Relaxed structures from a DFT study of CoCp2 adsorbed on fluorinated α-Al2O3(0001), with 15.3 bridging F per nm²

They can include metastable forms and reference structures, such as a clean host or a free molecule. Learned potentials proposed many of the starting structures, and made any amorphous part.

The free adsorbate (C10CoH10, net moment 1 μB), relaxed in r2SCAN+rVV10:
21
C10CoH10
Co -0.001 0.002 -0.001
C -1.629 -0.225 -1.344
C -1.956 -0.627 -0.018
C -1.132 -1.746 0.344
C -0.222 -1.954 -0.707
C -0.509 -0.991 -1.741
H -2.08 0.584 -1.895
H -2.736 -0.202 0.596
H -1.162 -2.278 1.282
H 0.571 -2.685 -0.733
H 0.028 -0.896 -2.672
C 0.177 1.555 1.331
C 1.062 0.505 1.75
C 1.955 0.261 0.693
C 1.65 1.187 -0.369
C 0.604 2.036 0.061
H -0.642 1.953 1.912
H 1 -0.041 2.679
H 2.718 -0.501 0.662
H 2.162 1.239 -1.318
H 0.142 2.825 -0.511

A slab (Al42C10CoF42H10O42, net moment 1 μB), relaxed in r2SCAN+rVV10 with the first 28 atoms held:
147
Lattice="12.5758 0 0 -6.2879 10.891 0 0 0 27" pbc="T T F"
F 10.91 0.639 5
F 1.387 1.123 5.001
F 3.873 1.349 5.001
F 6.419 2.195 5.001
F 9.472 2.679 5
F -0.618 2.905 5
F 1.928 3.751 5
F 4.981 4.235 5
F 7.466 4.461 5
F -2.563 5.307 5
F 0.489 5.791 5
F 2.975 6.017 5
F 5.521 6.863 5
F -4.002 7.347 5
F -1.516 7.573 5
F 1.03 8.419 5.001
F 4.082 8.903 5
F 6.568 9.129 5
F -3.462 9.975 5
F -0.409 10.459 5
F 2.077 10.684 5
Al 5.391 1.038 5.824
Al 0.899 2.593 5.824
Al 8.984 4.149 5.824
Al 4.492 5.705 5.824
Al 0.001 7.261 5.824
Al -4.49 8.817 5.824
Al 3.594 10.373 5.824
Al 2.696 0.518 6.153
Al 10.78 2.074 6.152
Al 6.289 3.631 6.153
Al 1.797 5.186 6.152
Al -2.694 6.743 6.152
Al 5.39 8.298 6.152
Al 0.899 9.854 6.153
O 4.28 0.076 7.067
O 6.778 0.556 7.066
O 9.604 0.924 7.065
O -0.212 1.632 7.066
O 2.287 2.112 7.066
O 5.114 2.48 7.066
O 7.873 3.188 7.066
O 10.371 3.668 7.065
O 0.622 4.036 7.065
O 3.382 4.744 7.066
O 5.88 5.224 7.066
O 8.706 5.592 7.065
O -1.11 6.3 7.065
O 1.389 6.78 7.066
O 4.215 7.147 7.066
O 6.975 7.856 7.066
O -3.103 8.336 7.066
O -0.276 8.704 7.066
O 2.483 9.412 7.066
O 4.982 9.891 7.066
O -4.768 10.259 7.066
Al 0.001 0 7.882
Al 8.085 1.556 7.88
Al 3.594 3.112 7.881
Al -0.897 4.668 7.88
Al 7.187 6.224 7.881
Al 2.696 7.779 7.881
Al -1.796 9.335 7.883
Al 5.39 1.037 8.427
Al 0.9 2.592 8.425
Al 8.983 4.149 8.425
Al 4.493 5.705 8.426
Al 0.001 7.261 8.425
Al -4.491 8.818 8.426
Al 3.593 10.371 8.425
O 8.362 0.112 9.243
O 11.188 0.482 9.24
O 1.113 0.961 9.242
O 3.87 1.669 9.243
O 6.697 2.038 9.242
O 9.196 2.517 9.24
O -0.621 3.225 9.239
O 2.207 3.594 9.241
O 4.706 4.074 9.242
O 7.464 4.78 9.242
O -2.286 5.15 9.239
O 0.215 5.628 9.24
O 2.972 6.336 9.242
O 5.799 6.706 9.242
O 8.299 7.184 9.241
O -1.519 7.893 9.24
O 1.308 8.261 9.242
O 3.807 8.74 9.242
O 6.565 9.448 9.242
O -3.184 9.818 9.242
O -0.684 10.296 9.243
Al 2.695 0.518 10.165
Al 10.78 2.075 10.156
Al 6.29 3.631 10.163
Al 1.798 5.186 10.159
Al -2.694 6.744 10.159
Al 5.391 8.299 10.165
Al 0.899 9.853 10.165
Al 0.001 0 10.479
Al 8.085 1.555 10.476
Al 3.595 3.112 10.476
Al -0.898 4.666 10.475
Al 7.187 6.224 10.476
Al 2.696 7.78 10.477
Al -1.796 9.335 10.48
F 7.058 0.401 11.312
F 9.601 1.244 11.311
F -0.485 1.474 11.301
F 2.564 1.96 11.312
F 5.109 2.799 11.312
F 7.601 3.024 11.311
F -1.93 3.514 11.307
F 0.619 4.353 11.306
F 3.107 4.58 11.311
F 6.16 5.069 11.312
F 8.704 5.907 11.309
F -1.38 6.14 11.3
F 1.666 6.623 11.312
F 4.21 7.465 11.311
F 6.702 7.692 11.311
F -2.826 8.178 11.308
F -0.28 9.02 11.311
F 2.21 9.247 11.312
F 5.258 9.737 11.31
F -4.772 10.579 11.311
F -2.281 10.805 11.311
H 0.833 2.665 13.272
H 0.077 6.07 13.456
H 10.818 2.001 13.601
H -2.514 5.311 13.55
C 0.326 2.5 14.208
C -0.51 5.881 14.34
C -1.032 2.165 14.382
C -1.859 5.48 14.391
Co -0.691 4.004 15.303
C 0.881 2.7 15.513
H 1.896 3.003 15.722
C -0.023 5.907 15.69
C 11.279 2.081 15.798
C -2.222 5.312 15.776
H 0.988 6.147 15.984
H 9.382 5.005 16.133
H 10.325 1.841 16.241
C -0.099 2.35 16.492
C -1.109 5.648 16.577
H 0.028 2.387 17.562
H -1.057 5.609 17.653

A slab (Al42C10CoF42H10O42, net moment 1 μB), relaxed in r2SCAN+rVV10 with the first 28 atoms held:
147
Lattice="12.5758 0 0 -6.2879 10.891 0 0 0 27" pbc="T T F"
F 10.91 0.639 5
F 1.387 1.123 5.001
F 3.873 1.349 5.001
F 6.419 2.195 5.001
F 9.472 2.679 5
F -0.618 2.905 5
F 1.928 3.751 5
F 4.981 4.235 5
F 7.466 4.461 5
F -2.563 5.307 5
F 0.489 5.791 5
F 2.975 6.017 5
F 5.521 6.863 5
F -4.002 7.347 5
F -1.516 7.573 5
F 1.03 8.419 5.001
F 4.082 8.903 5
F 6.568 9.129 5
F -3.462 9.975 5
F -0.409 10.459 5
F 2.077 10.684 5
Al 5.391 1.038 5.824
Al 0.899 2.593 5.824
Al 8.984 4.149 5.824
Al 4.492 5.705 5.824
Al 0.001 7.261 5.824
Al -4.49 8.817 5.824
Al 3.594 10.373 5.824
Al 2.696 0.518 6.153
Al 10.78 2.074 6.152
Al 6.289 3.631 6.152
Al 1.797 5.186 6.152
Al -2.694 6.742 6.152
Al 5.39 8.298 6.152
Al 0.899 9.854 6.153
O 4.28 0.076 7.066
O 6.779 0.556 7.066
O 9.605 0.924 7.066
O -0.212 1.632 7.066
O 2.286 2.112 7.065
O 5.114 2.48 7.065
O 7.873 3.188 7.066
O 10.371 3.668 7.066
O 0.621 4.036 7.065
O 3.382 4.744 7.065
O 5.88 5.224 7.066
O 8.707 5.591 7.066
O -1.11 6.3 7.065
O 1.388 6.78 7.066
O 4.215 7.148 7.066
O 6.975 7.856 7.066
O -3.103 8.335 7.066
O -0.277 8.704 7.066
O 2.483 9.412 7.066
O 4.982 9.892 7.066
O -4.768 10.259 7.066
Al 0.001 0 7.882
Al 8.086 1.556 7.881
Al 3.594 3.112 7.878
Al -0.898 4.668 7.88
Al 7.187 6.224 7.881
Al 2.696 7.78 7.881
Al -1.796 9.335 7.882
Al 5.391 1.037 8.425
Al 0.898 2.592 8.424
Al 8.984 4.149 8.426
Al 4.493 5.706 8.425
Al 0 7.262 8.425
Al -4.491 8.816 8.426
Al 3.594 10.372 8.427
O 8.362 0.113 9.242
O 11.189 0.483 9.243
O 1.112 0.961 9.24
O 3.87 1.67 9.239
O 6.697 2.038 9.242
O 9.197 2.518 9.243
O -0.621 3.224 9.242
O 2.205 3.595 9.237
O 4.706 4.073 9.241
O 7.463 4.78 9.242
O -2.286 5.15 9.242
O 0.213 5.628 9.24
O 2.972 6.337 9.239
O 5.799 6.706 9.242
O 8.299 7.184 9.242
O -1.519 7.892 9.242
O 1.308 8.262 9.241
O 3.808 8.741 9.242
O 6.565 9.447 9.242
O -3.184 9.818 9.241
O -0.684 10.297 9.242
Al 2.695 0.518 10.159
Al 10.78 2.074 10.163
Al 6.289 3.63 10.161
Al 1.796 5.188 10.153
Al -2.694 6.743 10.164
Al 5.39 8.297 10.166
Al 0.899 9.854 10.164
Al 8.086 1.556 10.477
Al 3.593 3.114 10.472
Al -0.898 4.668 10.475
Al 7.188 6.225 10.476
Al 2.696 7.781 10.477
Al -1.796 9.337 10.478
Al -6.287 10.89 10.479
F 7.055 0.402 11.311
F 9.601 1.244 11.311
F -0.482 1.47 11.312
F 2.558 1.961 11.298
F 5.106 2.8 11.311
F 7.598 3.024 11.311
F -1.924 3.513 11.312
F 0.619 4.354 11.31
F 3.106 4.585 11.301
F 6.158 5.068 11.311
F 8.702 5.909 11.31
F -1.382 6.136 11.311
F 1.66 6.625 11.303
F 4.21 7.461 11.309
F 6.701 7.691 11.311
F -2.825 8.181 11.31
F -0.281 9.023 11.311
F 2.209 9.249 11.31
F 5.259 9.736 11.311
F -4.771 10.58 11.31
F -2.281 10.809 11.308
H 4.593 5.109 13.359
H 4.023 1.686 13.491
H 1.39 2.303 13.53
H 1.935 5.548 13.553
C 4.038 5.237 14.274
C 3.415 1.825 14.37
C 2.02 2.167 14.397
C 2.621 5.458 14.381
Co 3.059 3.683 15.319
C 4.545 5.134 15.581
C 3.863 1.795 15.703
C 1.586 2.218 15.754
C 2.283 5.611 15.756
H 5.566 4.919 15.856
H 4.875 1.618 16.033
H 0.588 2.446 16.095
H 1.297 5.791 16.153
C 3.452 5.333 16.5
C 2.735 2.06 16.561
H 2.767 2.106 17.639
H 3.529 5.304 17.577

A slab (Al42C10CoF42H10O42, net moment 1 μB), relaxed in r2SCAN+rVV10 with the first 28 atoms held:
147
Lattice="12.5758 0 0 -6.2879 10.891 0 0 0 27" pbc="T T F"
F 10.91 0.639 5
F 1.387 1.123 5.001
F 3.873 1.349 5.001
F 6.419 2.195 5.001
F 9.472 2.679 5
F -0.618 2.905 5
F 1.928 3.751 5
F 4.981 4.235 5
F 7.466 4.461 5
F -2.563 5.307 5
F 0.489 5.791 5
F 2.975 6.017 5
F 5.521 6.863 5
F -4.002 7.347 5
F -1.516 7.573 5
F 1.03 8.419 5.001
F 4.082 8.903 5
F 6.568 9.129 5
F -3.462 9.975 5
F -0.409 10.459 5
F 2.077 10.684 5
Al 5.391 1.038 5.824
Al 0.899 2.593 5.824
Al 8.984 4.149 5.824
Al 4.492 5.705 5.824
Al 0.001 7.261 5.824
Al -4.49 8.817 5.824
Al 3.594 10.373 5.824
Al 2.696 0.518 6.153
Al 10.78 2.074 6.152
Al 6.289 3.631 6.152
Al 1.797 5.186 6.152
Al -2.694 6.742 6.152
Al 5.391 8.298 6.152
Al 0.899 9.854 6.153
O 4.28 0.076 7.066
O 6.779 0.556 7.066
O 9.605 0.924 7.066
O -0.212 1.632 7.066
O 2.287 2.112 7.065
O 5.114 2.48 7.065
O 7.873 3.188 7.066
O 10.371 3.668 7.066
O 0.622 4.036 7.066
O 3.381 4.744 7.065
O 5.88 5.224 7.066
O 8.707 5.592 7.065
O -1.11 6.3 7.066
O 1.389 6.78 7.066
O 4.215 7.148 7.066
O 6.975 7.856 7.066
O -3.103 8.335 7.066
O -0.276 8.703 7.066
O 2.483 9.412 7.066
O 4.982 9.891 7.066
O -4.768 10.259 7.066
Al 0.001 0 7.883
Al 8.086 1.556 7.881
Al 3.594 3.112 7.879
Al -0.897 4.668 7.881
Al 7.188 6.224 7.881
Al 2.696 7.78 7.881
Al -1.796 9.335 7.881
Al 5.39 1.037 8.425
Al 0.899 2.593 8.425
Al 8.985 4.149 8.425
Al 4.493 5.706 8.425
Al 0 7.261 8.426
Al -4.491 8.816 8.426
Al 3.594 10.372 8.427
O 8.362 0.112 9.242
O 11.188 0.482 9.243
O 1.112 0.961 9.24
O 3.87 1.668 9.24
O 6.698 2.038 9.24
O 9.197 2.517 9.242
O -0.621 3.225 9.242
O 2.206 3.595 9.24
O 4.705 4.072 9.239
O 7.464 4.78 9.24
O -2.285 5.15 9.242
O 0.214 5.629 9.242
O 2.972 6.337 9.241
O 5.799 6.706 9.241
O 8.299 7.184 9.242
O -1.519 7.892 9.242
O 1.307 8.262 9.242
O 3.807 8.74 9.243
O 6.565 9.448 9.242
O -3.184 9.818 9.241
O -0.684 10.296 9.242
Al 2.694 0.518 10.159
Al 10.781 2.075 10.165
Al 6.289 3.63 10.156
Al 1.797 5.188 10.158
Al -2.694 6.742 10.164
Al 5.391 8.298 10.165
Al 0.899 9.854 10.164
Al 0.001 0 10.48
Al 8.086 1.556 10.476
Al 3.595 3.112 10.473
Al -0.898 4.668 10.477
Al 7.188 6.224 10.478
Al 2.695 7.78 10.476
Al -1.796 9.335 10.477
F 7.056 0.403 11.311
F 9.6 1.243 11.312
F -0.484 1.47 11.31
F 2.56 1.959 11.302
F 5.109 2.795 11.307
F 7.597 3.024 11.311
F -1.926 3.513 11.311
F 0.619 4.354 11.311
F 3.109 4.582 11.306
F 6.154 5.066 11.302
F 8.702 5.908 11.31
F -1.382 6.137 11.311
F 1.669 6.623 11.311
F 4.209 7.463 11.312
F 6.7 7.691 11.311
F -2.825 8.181 11.311
F -0.282 9.023 11.312
F 2.209 9.248 11.311
F 5.258 9.735 11.311
F -4.77 10.578 11.309
F -2.281 10.807 11.31
H 4.469 5.569 13.29
H 1.897 3.349 13.447
H 3.753 1.387 13.587
H 6.288 3.598 13.589
C 4.853 5.207 14.231
C 3.299 1.886 14.43
C 2.308 2.934 14.353
C 5.827 4.153 14.39
Co 4.036 3.621 15.306
C 4.5 5.677 15.511
C 1.973 3.316 15.665
H 3.776 6.445 15.736
C 3.554 1.614 15.79
C 6.073 3.981 15.767
H 1.283 4.095 15.95
H 4.26 0.897 16.179
H 6.732 3.255 16.215
C 5.187 4.861 16.465
C 2.803 2.559 16.554
H 5.098 4.94 17.538
H 2.812 2.646 17.63

A slab (Al42C10CoF42H10O42, net moment 1 μB), relaxed in r2SCAN+rVV10 with the first 28 atoms held:
147
Lattice="12.5758 0 0 -6.2879 10.891 0 0 0 27" pbc="T T F"
F 10.91 0.639 5
F 1.387 1.123 5.001
F 3.873 1.349 5.001
F 6.419 2.195 5.001
F 9.472 2.679 5
F -0.618 2.905 5
F 1.928 3.751 5
F 4.981 4.235 5
F 7.466 4.461 5
F -2.563 5.307 5
F 0.489 5.791 5
F 2.975 6.017 5
F 5.521 6.863 5
F -4.002 7.347 5
F -1.516 7.573 5
F 1.03 8.419 5.001
F 4.082 8.903 5
F 6.568 9.129 5
F -3.462 9.975 5
F -0.409 10.459 5
F 2.077 10.684 5
Al 5.391 1.038 5.824
Al 0.899 2.593 5.824
Al 8.984 4.149 5.824
Al 4.492 5.705 5.824
Al 0.001 7.261 5.824
Al -4.49 8.817 5.824
Al 3.594 10.373 5.824
Al 2.696 0.519 6.153
Al 10.78 2.075 6.153
Al 6.289 3.631 6.152
Al 1.797 5.186 6.152
Al -2.694 6.742 6.152
Al 5.391 8.298 6.152
Al 0.899 9.854 6.153
O 4.28 0.076 7.065
O 6.779 0.556 7.066
O 9.605 0.924 7.066
O -0.212 1.632 7.066
O 2.287 2.112 7.065
O 5.114 2.48 7.065
O 7.873 3.188 7.066
O 10.372 3.668 7.066
O 0.622 4.036 7.066
O 3.381 4.744 7.065
O 5.88 5.224 7.066
O 8.707 5.592 7.066
O -1.11 6.3 7.066
O 1.389 6.78 7.066
O 4.215 7.148 7.066
O 6.975 7.855 7.066
O -3.103 8.335 7.065
O -0.276 8.703 7.066
O 2.483 9.412 7.066
O 4.981 9.891 7.066
O -4.768 10.259 7.066
Al 0.001 0 7.882
Al 8.086 1.556 7.882
Al 3.594 3.112 7.879
Al -0.897 4.668 7.881
Al 7.187 6.224 7.881
Al 2.696 7.78 7.881
Al -1.796 9.335 7.88
Al 5.391 1.037 8.424
Al 0.898 2.593 8.425
Al 8.984 4.149 8.426
Al 4.492 5.705 8.425
Al 0.001 7.261 8.426
Al -4.492 8.816 8.425
Al 3.594 10.373 8.427
O 8.362 0.113 9.243
O 11.188 0.482 9.243
O 1.112 0.96 9.24
O 3.87 1.668 9.237
O 6.699 2.038 9.239
O 9.198 2.517 9.242
O -0.621 3.225 9.242
O 2.205 3.595 9.241
O 4.705 4.073 9.239
O 7.463 4.781 9.241
O -2.285 5.151 9.242
O 0.215 5.629 9.242
O 2.972 6.336 9.242
O 5.799 6.706 9.242
O 8.299 7.185 9.242
O -1.519 7.892 9.242
O 1.307 8.262 9.243
O 3.807 8.74 9.242
O 6.565 9.447 9.242
O -3.183 9.817 9.24
O -0.684 10.296 9.242
Al 2.696 0.517 10.155
Al 10.781 2.075 10.166
Al 6.29 3.63 10.158
Al 1.798 5.187 10.161
Al -2.695 6.742 10.164
Al 5.391 8.298 10.164
Al 0.899 9.854 10.163
Al -0.001 0 10.478
Al 8.086 1.558 10.479
Al 3.592 3.11 10.473
Al -0.899 4.668 10.477
Al 7.186 6.223 10.477
Al 2.696 7.78 10.477
Al -1.796 9.335 10.476
F 7.054 0.403 11.312
F 9.601 1.242 11.311
F -0.481 1.47 11.31
F 2.561 1.953 11.301
F 5.11 2.79 11.296
F 7.598 3.026 11.308
F -1.926 3.513 11.311
F 0.618 4.355 11.311
F 3.108 4.577 11.313
F 6.153 5.067 11.308
F 8.701 5.91 11.31
F -1.383 6.137 11.311
F 1.669 6.623 11.312
F 4.21 7.465 11.311
F 6.701 7.691 11.312
F -2.825 8.182 11.311
F -0.282 9.024 11.313
F 2.209 9.248 11.312
F 5.26 9.735 11.311
F -4.77 10.571 11.305
F -2.282 10.804 11.311
H 5.411 1.476 13.437
H 1.49 3.128 13.389
H 4.833 4.112 13.519
H 2.173 0.528 13.577
C 5.285 2.082 14.321
C 1.626 2.562 14.297
C 1.99 1.205 14.396
C 4.986 3.457 14.361
Co 3.467 2.345 15.322
C 1.575 3.084 15.63
C 5.365 1.605 15.679
C 4.834 3.82 15.742
C 2.09 0.867 15.795
H 1.359 4.109 15.893
H 5.575 0.586 15.971
H 4.573 4.804 16.103
H -3.934 10.787 16.186
C 1.771 2.012 16.554
C 5.162 2.696 16.553
H 1.778 2.092 17.629
H 5.147 2.661 17.631

A slab (Al42C10CoF42H10O42, net moment 1 μB), relaxed in r2SCAN+rVV10 with the first 28 atoms held:
147
Lattice="12.5758 0 0 -6.2879 10.891 0 0 0 27" pbc="T T F"
F 10.91 0.64 5
F 1.39 1.12 5
F 3.87 1.35 5
F 6.42 2.19 5
F 9.47 2.68 5
F -0.62 2.9 5
F 1.93 3.75 5
F 4.98 4.24 5
F 7.47 4.46 5
F -2.56 5.31 5
F 0.49 5.79 5
F 2.98 6.02 5
F 5.52 6.86 5
F -4 7.35 5
F -1.52 7.57 5
F 1.03 8.42 5
F 4.08 8.9 5
F 6.57 9.13 5
F -3.46 9.98 5
F -0.41 10.46 5
F 2.08 10.68 5
Al 5.39 1.04 5.82
Al 0.9 2.59 5.82
Al 8.98 4.15 5.82
Al 4.49 5.7 5.82
Al 0 7.26 5.82
Al -4.49 8.82 5.82
Al 3.59 10.37 5.82
Al 2.696 0.519 6.155
Al 10.778 2.073 6.153
Al 6.289 3.63 6.153
Al 1.797 5.186 6.153
Al -2.695 6.742 6.154
Al 5.39 8.296 6.152
Al 0.897 9.854 6.154
O 4.281 0.077 7.066
O 6.778 0.556 7.065
O 9.603 0.923 7.064
O -0.211 1.631 7.065
O 2.287 2.111 7.065
O 5.112 2.481 7.063
O 7.872 3.187 7.064
O 10.37 3.668 7.064
O 0.621 4.034 7.063
O 3.381 4.742 7.064
O 5.88 5.222 7.064
O 8.705 5.591 7.063
O -1.11 6.299 7.065
O 1.388 6.779 7.064
O 4.215 7.146 7.065
O 6.975 7.856 7.063
O -3.103 8.337 7.064
O -0.277 8.703 7.064
O 2.482 9.41 7.065
O 4.98 9.89 7.064
O -4.768 10.259 7.065
Al 8.085 1.555 7.881
Al 3.593 3.111 7.881
Al -0.898 4.666 7.879
Al 7.186 6.224 7.878
Al 2.695 7.779 7.88
Al -1.796 9.335 7.88
Al 6.287 10.89 7.881
Al 5.39 1.036 8.424
Al 0.898 2.592 8.424
Al 8.984 4.148 8.423
Al 4.492 5.705 8.423
Al 0.001 7.26 8.423
Al -4.491 8.817 8.422
Al 3.593 10.373 8.423
O 8.361 0.112 9.241
O 11.187 0.482 9.24
O 1.112 0.961 9.242
O 3.87 1.668 9.241
O 6.696 2.038 9.241
O 9.196 2.516 9.24
O -0.622 3.224 9.24
O 2.205 3.593 9.241
O 4.705 4.073 9.24
O 7.463 4.779 9.24
O -2.285 5.15 9.238
O 0.214 5.628 9.24
O 2.971 6.335 9.24
O 5.799 6.704 9.237
O 8.3 7.184 9.236
O -1.52 7.892 9.239
O 1.307 8.261 9.24
O 3.806 8.739 9.239
O 6.565 9.449 9.237
O -3.184 9.817 9.241
O -0.684 10.295 9.241
Al 2.695 0.518 10.162
Al 10.779 2.074 10.165
Al 6.287 3.63 10.159
Al 1.797 5.186 10.162
Al -2.694 6.742 10.153
Al 5.39 8.299 10.156
Al 0.899 9.852 10.162
Al 12.575 0 10.478
Al 8.085 1.554 10.476
Al 3.593 3.111 10.476
Al -0.898 4.666 10.475
Al 7.189 6.222 10.472
Al 2.696 7.778 10.476
Al -1.796 9.335 10.474
F 7.055 0.4 11.309
F 9.599 1.242 11.309
F -0.485 1.469 11.309
F 2.565 1.955 11.31
F 5.108 2.8 11.31
F 7.598 3.025 11.309
F -1.93 3.515 11.308
F 0.617 4.354 11.309
F 3.108 4.58 11.31
F 6.16 5.07 11.311
F 8.706 5.908 11.3
F -1.381 6.14 11.304
F 1.667 6.624 11.31
F 4.214 7.461 11.306
F 6.708 7.697 11.293
F -2.825 8.179 11.31
F -0.282 9.02 11.31
F 2.21 9.246 11.309
F 5.259 9.733 11.307
F -4.773 10.573 11.309
F -2.283 10.801 11.311
H 8.047 4.433 13.437
H -4.719 8.649 13.36
H -2.478 6.179 13.568
H 5.695 7.042 13.563
C 8.507 4.816 14.333
C 7.387 8.317 14.273
C -3.003 5.747 14.405
C 6.245 7.489 14.376
Co 7.937 6.613 15.317
C -4.768 8.678 15.605
C 8.068 4.591 15.666
C -2.694 5.987 15.792
C 6.034 7.243 15.764
H -3.928 9.313 15.845
H 7.234 3.97 15.96
H -1.919 6.642 16.158
H 5.267 6.608 16.18
C 6.952 8.044 16.522
C 8.962 5.265 16.569
H 8.892 5.263 17.646
H 7.021 8.082 17.597
